Relaxed structures from a DFT study of these cases:
- a 2-atom Sb cluster on bare monoclinic HfO2(-111)
- a single Sb adatom on bare monoclinic HfO2(-111)
- a 3-atom Sb cluster on bare monoclinic HfO2(-111)
- a 4-atom Sb cluster on bare monoclinic HfO2(-111)
- a 5-atom Sb cluster on bare monoclinic HfO2(-111)
- a 6-atom Sb cluster on bare monoclinic HfO2(-111)

They can include metastable forms and reference structures, such as a clean host or a free molecule. Learned potentials proposed many of the starting structures, and made any amorphous part.

A slab (Hf36O72Sb3, net moment 1 μB), relaxed in r2SCAN+rVV10 with the first 36 atoms held:
111
Lattice="11.8704 0 0 -4.9449 11.0328 0 0 0 27.3" pbc="T T F"
O 7.924 3.174 2
O 2.319 6.852 2
O -3.286 10.529 2
O 10.59 0.416 2.448
O 4.985 4.093 2.448
O -0.62 7.771 2.448
O 4.385 0.5 2.553
O -1.22 4.177 2.553
O 5.045 7.855 2.553
O 8.164 0.628 2.949
Hf 9.442 2.306 2.904
O 2.559 4.306 2.949
Hf 3.837 5.984 2.904
O -3.046 7.983 2.949
Hf -1.768 9.662 2.904
O 1.771 1.988 3.136
O 8.036 5.665 3.136
O 2.431 9.343 3.136
Hf 3.79 2.556 3.16
Hf -1.815 6.234 3.16
Hf 4.451 9.911 3.16
Hf 6.25 0.095 3.445
Hf 0.579 0.316 3.425
Hf 0.645 3.772 3.445
Hf 6.844 3.994 3.425
Hf 6.91 7.45 3.445
Hf 1.239 7.671 3.425
O 5.826 2.098 3.943
O 0.221 5.776 3.943
O 6.486 9.454 3.943
O -0.571 2.208 4.154
O 5.695 5.886 4.154
O 0.09 9.564 4.154
O 8.513 3.06 4.492
O 2.908 6.738 4.492
O -2.697 10.416 4.492
O 3.731 2.898 5.134
O -1.874 6.565 5.13
O 4.397 10.242 5.135
O 6.639 0.176 5.499
O 1.028 3.841 5.503
O 7.296 7.54 5.497
O 0.234 0.266 5.73
O 6.49 3.939 5.731
O 0.887 7.623 5.732
Hf 5.479 2.027 6.031
Hf -0.115 5.707 6.05
Hf 6.143 9.376 6.036
O 4.215 0.429 6.194
O -1.381 4.098 6.243
O 4.87 7.787 6.209
Hf -0.294 2.239 6.28
Hf 5.982 5.926 6.271
Hf 0.377 9.597 6.279
O 9.629 1.668 6.543
Hf 8.533 3.528 6.49
Hf 2.923 7.197 6.513
Hf -2.667 10.881 6.48
O 4.049 5.351 6.574
O -1.572 9.041 6.572
Hf 8.372 0.073 6.745
Hf -2.833 7.432 6.748
Hf 2.764 3.782 6.754
O 8.027 5.511 7.042
O 1.767 1.837 7.063
O 2.426 9.187 7.055
O 7.212 1.913 7.283
O 1.625 5.599 7.261
O -3.989 9.284 7.284
O 4.503 2.879 7.64
O -1.108 6.592 7.62
O 5.196 10.267 7.649
O -0.292 2.577 8.329
O 6.027 6.442 8.267
O 0.406 10.09 8.288
O 8.843 3.53 8.598
O -2.399 10.948 8.615
O 3.207 7.233 8.656
O -3.17 7.364 8.845
O 3.097 11.031 8.839
O 2.402 3.668 8.852
Hf 1.473 1.727 9.257
Hf 7.603 1.986 9.339
Hf 7.645 5.469 9.327
Hf 2.069 9.116 9.337
Hf -3.601 9.366 9.341
Hf 2.004 5.678 9.429
O 0.835 7.464 9.536
Hf 4.476 3.217 9.607
O 6.498 3.777 9.601
O 0.022 5.087 9.587
Hf -1.147 6.883 9.627
Hf 5.133 10.582 9.624
O 0.245 0.133 9.742
Hf -1.267 3.498 9.815
O 6.359 8.841 9.811
O 5.703 1.464 9.866
Hf 5.075 7.155 9.863
Hf -0.515 10.807 9.895
O 4.018 5.223 10.073
O -1.741 8.984 10.221
O 9.476 1.613 10.251
O 3.25 1.673 10.34
O -2.375 5.314 10.271
O 3.939 9.049 10.318
O 0.385 2.684 10.829
O 6.602 6.295 10.765
O 0.992 9.927 10.78
Sb 2.09 5.805 12.54
Sb 0.801 3.324 12.743
Sb -0.63 5.787 12.944

A slab (Hf36O72Sb3, net moment 1 μB), relaxed in r2SCAN+rVV10 with the first 36 atoms held:
111
Lattice="11.8704 0 0 -4.9449 11.0328 0 0 0 27.3" pbc="T T F"
O 7.924 3.174 2
O 2.319 6.852 2
O -3.286 10.529 2
O 10.59 0.416 2.448
O 4.985 4.093 2.448
O -0.62 7.771 2.448
O 4.385 0.5 2.553
O -1.22 4.177 2.553
O 5.045 7.855 2.553
O 8.164 0.628 2.949
Hf 9.442 2.306 2.904
O 2.559 4.306 2.949
Hf 3.837 5.984 2.904
O -3.046 7.983 2.949
Hf -1.768 9.662 2.904
O 1.771 1.988 3.136
O 8.036 5.665 3.136
O 2.431 9.343 3.136
Hf 3.79 2.556 3.16
Hf -1.815 6.234 3.16
Hf 4.451 9.911 3.16
Hf 6.25 0.095 3.445
Hf 0.579 0.316 3.425
Hf 0.645 3.772 3.445
Hf 6.844 3.994 3.425
Hf 6.91 7.45 3.445
Hf 1.239 7.671 3.425
O 5.826 2.098 3.943
O 0.221 5.776 3.943
O 6.486 9.454 3.943
O -0.571 2.208 4.154
O 5.695 5.886 4.154
O 0.09 9.564 4.154
O 8.513 3.06 4.492
O 2.908 6.738 4.492
O -2.697 10.416 4.492
O 3.734 2.889 5.13
O -1.872 6.556 5.132
O 4.394 10.239 5.133
O 6.637 0.181 5.501
O 1.024 3.858 5.501
O 7.298 7.527 5.498
O 0.222 0.265 5.735
O 6.495 3.936 5.734
O 0.887 7.618 5.728
Hf 5.481 2.026 6.032
Hf -0.12 5.704 6.032
Hf 6.149 9.376 6.027
O 4.216 0.428 6.21
O -1.387 4.104 6.237
O 4.88 7.779 6.206
Hf -0.291 2.245 6.306
Hf 5.979 5.911 6.277
Hf 0.371 9.594 6.275
Hf 8.544 3.523 6.512
Hf 2.936 7.214 6.497
Hf -2.677 10.893 6.495
O 9.63 1.666 6.567
O 4.033 5.351 6.563
O -1.576 9.03 6.557
Hf 8.37 0.07 6.746
Hf 2.763 3.757 6.737
Hf -2.838 7.435 6.737
O 1.757 1.844 7.041
O 2.42 9.192 7.047
O 8.036 5.5 7.057
O 7.211 1.923 7.288
O 1.612 5.601 7.278
O -3.993 9.282 7.271
O 4.505 2.897 7.63
O -1.076 6.596 7.631
O 5.178 10.233 7.633
O -0.309 2.643 8.335
O 5.995 6.357 8.289
O 0.38 10.025 8.292
O 3.216 7.235 8.615
O -2.394 10.914 8.613
O 8.837 3.533 8.686
O 2.419 3.678 8.826
O -3.186 7.368 8.813
O 3.096 11.03 8.838
Hf 1.388 1.771 9.34
Hf 7.566 2.002 9.337
Hf 7.671 5.45 9.343
Hf 2.007 5.686 9.33
Hf -3.601 9.357 9.329
Hf 2.06 9.137 9.355
Hf 4.438 3.213 9.605
O 6.458 3.781 9.63
Hf -1.145 6.936 9.6
Hf 5.144 10.499 9.604
O 0.219 0.083 9.697
O 5.66 1.459 9.743
O 0.89 7.463 9.68
O 0.082 5.161 9.801
O 6.352 8.782 9.778
Hf 5.067 7.112 9.88
Hf -0.547 10.823 9.87
Hf -1.164 3.546 9.982
O 3.86 5.271 10.227
O -1.741 8.959 10.226
O 9.484 1.498 10.282
O 3.264 1.672 10.325
O -2.338 5.436 10.289
O 3.926 9.003 10.333
O 0.404 2.64 10.78
O 6.595 6.266 10.778
O 0.989 9.984 10.775
Sb 8.679 1.391 12.371
Sb 9.885 3.739 13.147
Sb 11.102 1.303 13.675

A slab (Hf36O72Sb3, net moment 1 μB), relaxed in r2SCAN+rVV10 with the first 36 atoms held:
111
Lattice="11.8704 0 0 -4.9449 11.0328 0 0 0 27.3" pbc="T T F"
O 7.924 3.174 2
O 2.319 6.852 2
O -3.286 10.529 2
O 10.59 0.416 2.448
O 4.985 4.093 2.448
O -0.62 7.771 2.448
O 4.385 0.5 2.553
O -1.22 4.177 2.553
O 5.045 7.855 2.553
O 8.164 0.628 2.949
Hf 9.442 2.306 2.904
O 2.559 4.306 2.949
Hf 3.837 5.984 2.904
O -3.046 7.983 2.949
Hf -1.768 9.662 2.904
O 1.771 1.988 3.136
O 8.036 5.665 3.136
O 2.431 9.343 3.136
Hf 3.79 2.556 3.16
Hf -1.815 6.234 3.16
Hf 4.451 9.911 3.16
Hf 6.25 0.095 3.445
Hf 0.579 0.316 3.425
Hf 0.645 3.772 3.445
Hf 6.844 3.994 3.425
Hf 6.91 7.45 3.445
Hf 1.239 7.671 3.425
O 5.826 2.098 3.943
O 0.221 5.776 3.943
O 6.486 9.454 3.943
O -0.571 2.208 4.154
O 5.695 5.886 4.154
O 0.09 9.564 4.154
O 8.513 3.06 4.492
O 2.908 6.738 4.492
O -2.697 10.416 4.492
O 3.731 2.877 5.129
O -1.872 6.561 5.134
O 4.392 10.242 5.136
O 6.635 0.17 5.503
O 1.026 3.857 5.494
O 7.293 7.533 5.501
O 0.227 0.258 5.734
O 6.493 3.94 5.732
O 0.891 7.617 5.733
Hf 5.493 2.025 6.04
Hf -0.126 5.699 6.036
Hf 6.141 9.383 6.039
O 4.226 0.426 6.248
O -1.39 4.107 6.22
O 4.88 7.784 6.224
Hf -0.282 2.24 6.274
Hf 5.979 5.914 6.279
Hf 0.366 9.588 6.276
Hf 8.533 3.528 6.508
O 4.025 5.355 6.546
Hf 2.935 7.199 6.485
O -1.583 9.022 6.543
Hf -2.676 10.885 6.495
O 9.647 1.674 6.57
Hf 2.764 3.754 6.738
Hf 8.378 0.092 6.753
Hf -2.841 7.424 6.75
O 1.767 1.832 7.038
O 8.025 5.511 7.049
O 2.422 9.188 7.061
O 7.23 1.918 7.276
O 1.61 5.59 7.279
O -3.991 9.27 7.287
O 4.522 2.947 7.615
O -1.078 6.585 7.649
O 5.181 10.255 7.651
O -0.248 2.717 8.276
O 5.985 6.332 8.302
O 0.353 9.926 8.312
O 8.783 3.562 8.64
O 3.188 7.234 8.604
O -2.381 10.909 8.617
O 2.431 3.67 8.833
O -3.182 7.341 8.843
O 3.074 11.017 8.839
Hf 1.996 5.673 9.341
Hf 2.108 9.075 9.265
Hf -3.615 9.341 9.343
Hf 1.393 1.785 9.354
Hf 7.601 1.981 9.389
Hf 7.666 5.431 9.365
O 0.23 0.099 9.638
O 5.606 1.409 9.552
Hf 4.455 3.197 9.595
Hf -1.141 6.892 9.627
Hf 5.127 10.571 9.635
O 6.475 3.739 9.744
O 0.892 7.474 9.727
O 0.082 5.15 9.795
O 6.355 8.809 9.834
Hf -0.592 10.825 9.822
Hf -1.196 3.462 9.862
Hf 5.074 7.117 9.896
O 9.566 1.595 10.129
O 3.863 5.279 10.216
O -1.736 8.957 10.233
O 3.265 1.663 10.33
O -2.333 5.352 10.323
O 3.923 8.992 10.254
O 0.337 2.621 10.771
O 6.602 6.273 10.787
O 1.066 10.064 10.806
Sb 7.071 0.394 12.144
Sb 3.824 9.784 13.545
Sb 1.425 10.693 14.669

A slab (Hf36O72Sb3, net moment 1 μB), relaxed in r2SCAN+rVV10 with the first 36 atoms held:
111
Lattice="11.8704 0 0 -4.9449 11.0328 0 0 0 27.3" pbc="T T F"
O 7.924 3.174 2
O 2.319 6.852 2
O -3.286 10.529 2
O 10.59 0.416 2.448
O 4.985 4.093 2.448
O -0.62 7.771 2.448
O 4.385 0.5 2.553
O -1.22 4.177 2.553
O 5.045 7.855 2.553
O 8.164 0.628 2.949
Hf 9.442 2.306 2.904
O 2.559 4.306 2.949
Hf 3.837 5.984 2.904
O -3.046 7.983 2.949
Hf -1.768 9.662 2.904
O 1.771 1.988 3.136
O 8.036 5.665 3.136
O 2.431 9.343 3.136
Hf 3.79 2.556 3.16
Hf -1.815 6.234 3.16
Hf 4.451 9.911 3.16
Hf 6.25 0.095 3.445
Hf 0.579 0.316 3.425
Hf 0.645 3.772 3.445
Hf 6.844 3.994 3.425
Hf 6.91 7.45 3.445
Hf 1.239 7.671 3.425
O 5.826 2.098 3.943
O 0.221 5.776 3.943
O 6.486 9.454 3.943
O -0.571 2.208 4.154
O 5.695 5.886 4.154
O 0.09 9.564 4.154
O 8.513 3.06 4.492
O 2.908 6.738 4.492
O -2.697 10.416 4.492
O 3.737 2.91 5.127
O -1.868 6.567 5.129
O 4.399 10.264 5.132
O 6.638 0.179 5.499
O 1.035 3.861 5.499
O 7.3 7.53 5.497
O 0.23 0.269 5.736
O 6.495 3.948 5.732
O 0.888 7.619 5.73
Hf -0.118 5.695 6.032
Hf 6.143 9.386 6.028
Hf 5.485 2.03 6.052
O 4.215 0.428 6.183
O -1.395 4.107 6.193
O 4.873 7.788 6.176
Hf -0.279 2.249 6.278
Hf 5.972 5.92 6.274
Hf 0.378 9.6 6.268
Hf 8.536 3.508 6.492
Hf 2.93 7.228 6.486
Hf -2.669 10.9 6.498
O 9.657 1.671 6.585
O 4.045 5.362 6.598
O -1.568 9.026 6.563
Hf -2.829 7.449 6.727
Hf 8.362 0.093 6.756
Hf 2.784 3.751 6.755
O 2.423 9.204 7.037
O 1.763 1.843 7.051
O 8.031 5.502 7.052
O 7.234 1.926 7.272
O 1.621 5.605 7.282
O -3.993 9.274 7.271
O 4.478 2.862 7.633
O -1.088 6.563 7.639
O 5.168 10.224 7.646
O -0.231 2.772 8.28
O 6.046 6.475 8.287
O 0.391 10.066 8.273
O 8.843 3.582 8.64
O 3.242 7.274 8.599
O -2.375 10.907 8.604
O 8.022 0.024 8.849
O -3.177 7.354 8.814
O 2.452 3.7 8.869
Hf 7.746 5.404 9.22
Hf 1.423 1.781 9.338
Hf 1.999 5.703 9.326
Hf 2.059 9.174 9.342
Hf -3.599 9.35 9.325
Hf 7.616 2.028 9.412
O 6.432 3.849 9.374
O 0.231 0.106 9.595
Hf -1.134 6.923 9.607
O 0.887 7.489 9.607
Hf 5.144 10.586 9.607
O 5.675 1.479 9.73
Hf 4.464 3.229 9.661
Hf 5.012 7.186 9.811
Hf -1.161 3.471 9.889
O 0.102 5.174 9.867
O 6.383 8.805 9.906
Hf -0.536 10.851 9.855
O 9.593 1.554 10.119
O 3.873 5.383 10.217
O -1.74 8.946 10.22
O 3.256 1.646 10.311
O -2.338 5.393 10.299
O 3.935 9.03 10.304
O 0.355 2.596 10.776
O 6.608 6.209 10.813
O 0.989 9.989 10.768
Sb 7.663 2.895 12.509
Sb 6.838 5.582 12.762
Sb 4.997 3.465 12.867

A slab (Hf36O72Sb3, net moment 1 μB), relaxed in r2SCAN+rVV10 with the first 36 atoms held:
111
Lattice="11.8704 0 0 -4.9449 11.0328 0 0 0 27.3" pbc="T T F"
O 7.924 3.174 2
O 2.319 6.852 2
O -3.286 10.529 2
O 10.59 0.416 2.448
O 4.985 4.093 2.448
O -0.62 7.771 2.448
O 4.385 0.5 2.553
O -1.22 4.177 2.553
O 5.045 7.855 2.553
O 8.164 0.628 2.949
Hf 9.442 2.306 2.904
O 2.559 4.306 2.949
Hf 3.837 5.984 2.904
O -3.046 7.983 2.949
Hf -1.768 9.662 2.904
O 1.771 1.988 3.136
O 8.036 5.665 3.136
O 2.431 9.343 3.136
Hf 3.79 2.556 3.16
Hf -1.815 6.234 3.16
Hf 4.451 9.911 3.16
Hf 6.25 0.095 3.445
Hf 0.579 0.316 3.425
Hf 0.645 3.772 3.445
Hf 6.844 3.994 3.425
Hf 6.91 7.45 3.445
Hf 1.239 7.671 3.425
O 5.826 2.098 3.943
O 0.221 5.776 3.943
O 6.486 9.454 3.943
O -0.571 2.208 4.154
O 5.695 5.886 4.154
O 0.09 9.564 4.154
O 8.513 3.06 4.492
O 2.908 6.738 4.492
O -2.697 10.416 4.492
O 3.736 2.893 5.127
O -1.871 6.559 5.129
O 4.395 10.245 5.13
O 6.637 0.181 5.5
O 1.025 3.86 5.499
O 7.299 7.528 5.497
O 0.221 0.266 5.737
O 6.494 3.938 5.736
O 0.886 7.619 5.729
Hf 5.482 2.025 6.03
Hf -0.118 5.704 6.031
Hf 6.15 9.376 6.026
O 4.216 0.43 6.2
O -1.388 4.105 6.226
O 4.88 7.781 6.196
Hf -0.29 2.244 6.304
Hf 5.98 5.91 6.276
Hf 0.372 9.593 6.273
Hf 8.545 3.527 6.511
Hf 2.937 7.218 6.496
Hf -2.676 10.897 6.494
O 9.633 1.665 6.576
O 4.037 5.349 6.569
O -1.573 9.028 6.562
Hf 8.37 0.071 6.744
Hf 2.764 3.759 6.734
Hf -2.837 7.436 6.736
O 1.76 1.844 7.035
O 2.422 9.192 7.043
O 8.038 5.501 7.054
O 7.215 1.923 7.283
O 1.615 5.601 7.275
O -3.99 9.281 7.268
O 4.505 2.89 7.631
O -1.077 6.587 7.634
O 5.177 10.226 7.635
O -0.297 2.667 8.325
O 6.003 6.377 8.283
O 0.387 10.045 8.284
O 3.223 7.238 8.613
O -2.388 10.917 8.61
O 8.841 3.54 8.684
O 8.04 0 8.834
O 2.423 3.684 8.823
O -3.183 7.372 8.811
Hf 1.393 1.777 9.336
Hf 7.572 2.005 9.329
Hf 7.676 5.454 9.342
Hf 2.012 5.688 9.325
Hf -3.597 9.36 9.324
Hf 2.065 9.141 9.352
Hf 4.441 3.217 9.601
O 6.461 3.787 9.607
Hf -1.143 6.939 9.599
Hf 5.147 10.506 9.604
O 0.223 0.09 9.669
O 0.891 7.471 9.655
O 5.667 1.466 9.758
O 0.09 5.167 9.82
O 6.36 8.792 9.8
Hf 5.073 7.119 9.877
Hf -0.541 10.829 9.864
Hf -1.157 3.55 9.976
O 3.864 5.276 10.224
O -1.737 8.962 10.222
O 9.493 1.502 10.269
O 3.267 1.677 10.319
O -2.334 5.436 10.29
O 3.929 9.007 10.327
O 0.404 2.632 10.777
O 6.597 6.263 10.775
O 0.991 9.98 10.772
Sb 8.663 1.403 12.353
Sb 9.92 3.718 13.162
Sb 11.078 1.242 13.672

A slab (Hf36O72Sb3, net moment 1 μB), relaxed in r2SCAN+rVV10 with the first 36 atoms held:
111
Lattice="11.8704 0 0 -4.9449 11.0328 0 0 0 27.3" pbc="T T F"
O 7.924 3.174 2
O 2.319 6.852 2
O -3.286 10.529 2
O 10.59 0.416 2.448
O 4.985 4.093 2.448
O -0.62 7.771 2.448
O 4.385 0.5 2.553
O -1.22 4.177 2.553
O 5.045 7.855 2.553
O 8.164 0.628 2.949
Hf 9.442 2.306 2.904
O 2.559 4.306 2.949
Hf 3.837 5.984 2.904
O -3.046 7.983 2.949
Hf -1.768 9.662 2.904
O 1.771 1.988 3.136
O 8.036 5.665 3.136
O 2.431 9.343 3.136
Hf 3.79 2.556 3.16
Hf -1.815 6.234 3.16
Hf 4.451 9.911 3.16
Hf 6.25 0.095 3.445
Hf 0.579 0.316 3.425
Hf 0.645 3.772 3.445
Hf 6.844 3.994 3.425
Hf 6.91 7.45 3.445
Hf 1.239 7.671 3.425
O 5.826 2.098 3.943
O 0.221 5.776 3.943
O 6.486 9.454 3.943
O -0.571 2.208 4.154
O 5.695 5.886 4.154
O 0.09 9.564 4.154
O 8.513 3.06 4.492
O 2.908 6.738 4.492
O -2.697 10.416 4.492
O 3.736 2.887 5.131
O -1.866 6.582 5.13
O 4.394 10.247 5.133
O 6.641 0.177 5.502
O 1.033 3.852 5.493
O 7.293 7.543 5.503
O 0.227 0.264 5.728
O 6.489 3.946 5.737
O 0.889 7.619 5.738
Hf 5.492 2.025 6.031
Hf -0.121 5.699 6.034
Hf 6.136 9.389 6.048
O 4.216 0.428 6.197
O -1.391 4.113 6.184
O 4.871 7.783 6.211
Hf -0.285 2.242 6.272
Hf 5.979 5.927 6.294
Hf 0.368 9.6 6.265
Hf 8.534 3.553 6.497
Hf 2.938 7.184 6.488
Hf -2.674 10.891 6.496
O 9.642 1.688 6.569
O 4.033 5.337 6.562
O -1.564 9.028 6.575
Hf 2.763 3.744 6.743
Hf -2.84 7.436 6.742
Hf 8.397 0.098 6.752
O 1.76 1.829 7.043
O 8.026 5.532 7.036
O 2.423 9.182 7.048
O 7.221 1.931 7.273
O 1.606 5.574 7.281
O -3.986 9.282 7.289
O 4.515 2.874 7.645
O -1.095 6.556 7.644
O 5.188 10.271 7.647
O -0.258 2.745 8.273
O 5.992 6.38 8.309
O 0.403 10.08 8.295
O 8.814 3.588 8.607
O 3.193 7.202 8.599
O -2.347 10.916 8.62
O 8.025 0.023 8.829
O 2.42 3.667 8.831
O -3.166 7.368 8.841
Hf 2.123 9.069 9.199
Hf 1.398 1.798 9.347
Hf 7.606 2.011 9.328
Hf 7.667 5.463 9.349
Hf 2.007 5.663 9.345
Hf -3.611 9.355 9.345
O 0.232 0.12 9.591
Hf 4.468 3.215 9.615
O 6.479 3.78 9.641
Hf -1.137 6.898 9.613
O 0.871 7.484 9.597
Hf 5.132 10.612 9.676
O 0.093 5.165 9.846
Hf -0.574 10.839 9.837
O 5.7 1.441 9.861
Hf -1.202 3.485 9.864
O 6.377 8.834 9.884
Hf 5.074 7.141 9.95
O 3.935 9.012 10.079
O 9.481 1.656 10.192
O 3.898 5.22 10.178
O -1.71 8.985 10.244
O 3.269 1.658 10.317
O -2.332 5.361 10.318
O 0.324 2.611 10.766
O 6.632 6.278 10.793
O 1.076 9.931 10.807
Sb 1.66 9.76 12.824
Sb 4.405 10.323 12.941
Sb 3.553 7.681 12.976

A slab (Hf36O72Sb3, net moment 1 μB), relaxed in PBEsol with the first 36 atoms held:
111
Lattice="11.8704 0 0 -4.9449 11.0328 0 0 0 27.3" pbc="T T F"
O 7.924 3.174 2
O 2.319 6.852 2
O -3.286 10.529 2
O 10.59 0.416 2.448
O 4.985 4.093 2.448
O -0.62 7.771 2.448
O 4.385 0.5 2.553
O -1.22 4.177 2.553
O 5.045 7.855 2.553
O 8.164 0.628 2.949
Hf 9.442 2.306 2.904
O 2.559 4.306 2.949
Hf 3.837 5.984 2.904
O -3.046 7.983 2.949
Hf -1.768 9.662 2.904
O 1.771 1.988 3.136
O 8.036 5.665 3.136
O 2.431 9.343 3.136
Hf 3.79 2.556 3.16
Hf -1.815 6.234 3.16
Hf 4.451 9.911 3.16
Hf 6.25 0.095 3.445
Hf 0.579 0.316 3.425
Hf 0.645 3.772 3.445
Hf 6.844 3.994 3.425
Hf 6.91 7.45 3.445
Hf 1.239 7.671 3.425
O 5.826 2.098 3.943
O 0.221 5.776 3.943
O 6.486 9.454 3.943
O -0.571 2.208 4.154
O 5.695 5.886 4.154
O 0.09 9.564 4.154
O 8.513 3.06 4.492
O 2.908 6.738 4.492
O -2.697 10.416 4.492
O 3.735 2.905 5.127
O -1.87 6.562 5.13
O 4.396 10.258 5.131
O 6.635 0.178 5.497
O 1.032 3.861 5.498
O 7.296 7.53 5.496
O 0.231 0.266 5.732
O 6.495 3.946 5.727
O 0.888 7.615 5.729
Hf 5.481 2.025 6.046
Hf -0.121 5.688 6.026
Hf 6.138 9.38 6.022
O 4.21 0.424 6.183
O -1.398 4.104 6.196
O 4.87 7.785 6.181
Hf -0.278 2.25 6.275
Hf 5.973 5.921 6.272
Hf 0.38 9.601 6.265
Hf 8.529 3.504 6.492
Hf 2.924 7.222 6.487
Hf -2.674 10.896 6.498
O 9.656 1.671 6.582
O 4.043 5.362 6.595
O -1.568 9.025 6.566
Hf -2.83 7.449 6.731
Hf 8.361 0.095 6.758
Hf 2.785 3.751 6.759
O 2.419 9.201 7.037
O 1.758 1.841 7.053
O 8.025 5.499 7.055
O 7.232 1.922 7.269
O 1.619 5.599 7.281
O -3.993 9.27 7.269
O 4.479 2.863 7.628
O -1.09 6.561 7.634
O 5.167 10.228 7.638
O -0.234 2.769 8.279
O 6.039 6.465 8.287
O 0.392 10.072 8.268
O 8.839 3.576 8.639
O 3.235 7.269 8.601
O -2.382 10.907 8.606
O 8.02 0.019 8.846
O -3.183 7.349 8.813
O 2.451 3.696 8.87
Hf 7.741 5.397 9.223
Hf 1.418 1.775 9.334
Hf 1.998 5.7 9.325
Hf 2.056 9.166 9.334
Hf -3.6 9.348 9.32
Hf 7.618 2.026 9.411
O 6.432 3.84 9.385
O 0.228 0.099 9.597
Hf -1.137 6.917 9.598
O 0.882 7.482 9.603
Hf 5.14 10.579 9.598
O 5.674 1.473 9.737
Hf 4.461 3.222 9.661
Hf 5.01 7.18 9.809
Hf -0.537 10.845 9.849
Hf -1.163 3.467 9.885
O 0.102 5.172 9.88
O 6.377 8.805 9.902
O 9.586 1.549 10.127
O 3.869 5.379 10.221
O -1.742 8.94 10.21
O 3.255 1.643 10.307
O -2.337 5.386 10.291
O 3.933 9.026 10.294
O 0.348 2.587 10.773
O 6.605 6.215 10.809
O 0.98 9.972 10.762
Sb 7.668 2.885 12.485
Sb 4.998 3.448 12.844
Sb 6.831 5.558 12.762

A slab (Hf36O72Sb3, net moment 1 μB), relaxed in rev-vdW-DF2 with the first 36 atoms held:
111
Lattice="11.8704 0 0 -4.9449 11.0328 0 0 0 27.3" pbc="T T F"
O 7.924 3.174 2
O 2.319 6.852 2
O -3.286 10.529 2
O 10.59 0.416 2.448
O 4.985 4.093 2.448
O -0.62 7.771 2.448
O 4.385 0.5 2.553
O -1.22 4.177 2.553
O 5.045 7.855 2.553
O 8.164 0.628 2.949
Hf 9.442 2.306 2.904
O 2.559 4.306 2.949
Hf 3.837 5.984 2.904
O -3.046 7.983 2.949
Hf -1.768 9.662 2.904
O 1.771 1.988 3.136
O 8.036 5.665 3.136
O 2.431 9.343 3.136
Hf 3.79 2.556 3.16
Hf -1.815 6.234 3.16
Hf 4.451 9.911 3.16
Hf 6.25 0.095 3.445
Hf 0.579 0.316 3.425
Hf 0.645 3.772 3.445
Hf 6.844 3.994 3.425
Hf 6.91 7.45 3.445
Hf 1.239 7.671 3.425
O 5.826 2.098 3.943
O 0.221 5.776 3.943
O 6.486 9.454 3.943
O -0.571 2.208 4.154
O 5.695 5.886 4.154
O 0.09 9.564 4.154
O 8.513 3.06 4.492
O 2.908 6.738 4.492
O -2.697 10.416 4.492
O 3.732 2.908 5.142
O -1.873 6.564 5.144
O 4.393 10.263 5.146
O 6.64 0.181 5.512
O 1.037 3.862 5.512
O 7.302 7.532 5.509
O 6.492 3.945 5.748
O 0.884 7.614 5.749
O 0.227 0.265 5.754
Hf -0.12 5.692 6.048
Hf 6.139 9.384 6.044
Hf 5.481 2.028 6.068
O 4.208 0.423 6.202
O -1.4 4.103 6.215
O 4.867 7.784 6.194
Hf -0.277 2.252 6.301
Hf 5.973 5.923 6.295
Hf 0.38 9.602 6.291
Hf 8.527 3.499 6.513
Hf 2.922 7.218 6.508
Hf -2.677 10.89 6.519
O 9.655 1.665 6.607
O 4.043 5.357 6.618
O -1.57 9.02 6.586
Hf 8.36 0.086 6.788
Hf 2.783 3.743 6.787
Hf -2.832 7.44 6.759
O 1.758 1.839 7.081
O 8.025 5.497 7.083
O 2.419 9.198 7.066
O 7.225 1.918 7.309
O 1.613 5.594 7.32
O -4.001 9.264 7.309
O 4.48 2.851 7.671
O -1.087 6.552 7.679
O 5.169 10.214 7.684
O -0.241 2.763 8.324
O 6.033 6.466 8.326
O 0.383 10.058 8.315
O 3.241 7.268 8.636
O -2.377 10.903 8.64
O 8.842 3.575 8.676
O 8.019 0.014 8.893
O 2.449 3.689 8.915
O -3.181 7.345 8.858
Hf 7.738 5.397 9.27
Hf 1.417 1.773 9.389
O 6.424 3.84 9.434
Hf 1.994 5.697 9.377
Hf 2.054 9.166 9.393
Hf -3.603 9.343 9.374
Hf 7.612 2.022 9.465
O 0.224 0.098 9.648
Hf 4.455 3.217 9.72
Hf -1.142 6.911 9.66
O 0.879 7.481 9.662
Hf 5.135 10.574 9.658
O 5.67 1.466 9.79
Hf -1.17 3.46 9.949
O 0.099 5.164 9.937
Hf 5.007 7.172 9.872
Hf -0.546 10.837 9.914
O 6.379 8.797 9.969
O 9.584 1.545 10.193
O 3.86 5.377 10.29
O -1.752 8.939 10.289
O 3.246 1.631 10.384
O -2.347 5.38 10.367
O 3.926 9.018 10.374
O 0.352 2.584 10.843
O 0.985 9.973 10.834
O 6.61 6.202 10.872
Sb 7.66 2.85 12.582
Sb 4.97 3.443 12.934
Sb 6.84 5.561 12.85
